Relaxed structures: In0.25Al0.75As0.625Sb0.375/InP on InP(001)

Each layer is strained to the substrate's lattice, and an alloy is one quasirandom cell.

A superlattice of the two layers (Al17As15In31P24Sb9), relaxed in r2SCAN:
96
Lattice="8.3226 0 0 0 8.3226 0 0 0 35.6747" pbc="T T T"
Al 0.058 4.164 0.657
Al 4.098 4.165 0.666
Al 0.126 8.318 0.767
In 4.044 8.315 0.803
Sb 6.247 4.177 2.143
Sb 2.063 4.173 2.345
Sb 6.339 8.311 2.294
As 1.969 8.314 2.417
Al 2.042 1.994 3.85
Al 2.04 6.332 3.892
In 6.27 2.137 3.973
In 6.273 6.189 4.014
As 4.02 2.147 5.307
As 0.137 2.059 5.416
As 4.02 6.183 5.363
As 0.138 6.27 5.477
Al 0.143 4.137 6.745
Al 4.008 4.138 6.739
Al 0.043 0.034 6.846
In 4.137 0.03 6.851
As 2.067 4.113 8.246
Sb 6.249 4.13 8.188
As 1.981 0.041 8.339
As 6.353 0.06 8.288
Al 2.045 6.219 9.537
Al 6.296 6.346 9.641
Al 2.058 2.096 9.713
Al 6.282 2.008 9.809
As 4.125 2.108 11.073
Sb 4.127 6.195 11.094
As 0.06 2.049 11.196
Sb 0.06 6.258 11.233
Al 0.043 4.033 12.645
Al 4.108 4.034 12.583
Al 0.165 0.112 12.745
In 4.002 0.085 12.746
Sb 6.217 4.105 14.11
Sb 6.329 0.044 14.199
Sb 2.093 4.125 14.291
As 1.977 0.042 14.419
Al 2.058 6.318 15.817
Al 2.063 2.014 15.892
In 6.244 6.214 15.878
In 6.242 2.101 15.987
As 0.109 6.235 17.316
As 4.036 6.258 17.288
As 0.119 2.084 17.382
As 4.029 2.063 17.359
In 0.056 4.178 18.931
In 4.096 4.179 18.893
In 0.029 8.304 18.922
In 4.121 8.302 18.923
P 6.229 4.17 20.317
P 6.237 8.312 20.348
P 2.086 4.172 20.445
P 2.075 8.31 20.432
In 6.236 2.088 21.812
In 6.237 6.233 21.831
In 2.08 2.075 21.882
In 2.08 6.246 21.906
P 4.177 2.081 23.32
P 8.301 2.082 23.317
P 4.178 6.24 23.336
P 8.3 6.239 23.333
In 4.169 0.004 24.795
In 8.312 0.004 24.794
In 4.167 4.157 24.798
In 8.314 4.157 24.798
P 2.081 0.002 26.259
P 6.239 0.002 26.268
P 2.08 4.159 26.264
P 6.24 4.158 26.272
In 2.084 2.08 27.74
In 6.238 2.078 27.736
In 2.084 6.243 27.736
In 6.238 6.244 27.73
P 4.168 2.083 29.216
P 8.316 2.074 29.2
P 4.168 6.239 29.211
P 8.316 6.248 29.196
In 8.312 -0.001 30.676
In 4.184 4.162 30.693
In 8.302 4.162 30.652
In 4.175 8.321 30.681
P 2.081 0 32.124
P 2.062 4.162 32.099
P 6.245 0 32.176
P 6.265 4.162 32.182
In 2.069 2.092 33.567
In 2.065 6.231 33.567
In 6.265 2.074 33.661
In 6.266 6.25 33.663
P 0.054 2.054 35.144
P 4.122 2.154 35.066
P 4.121 6.165 35.057
P 0.052 6.268 35.139
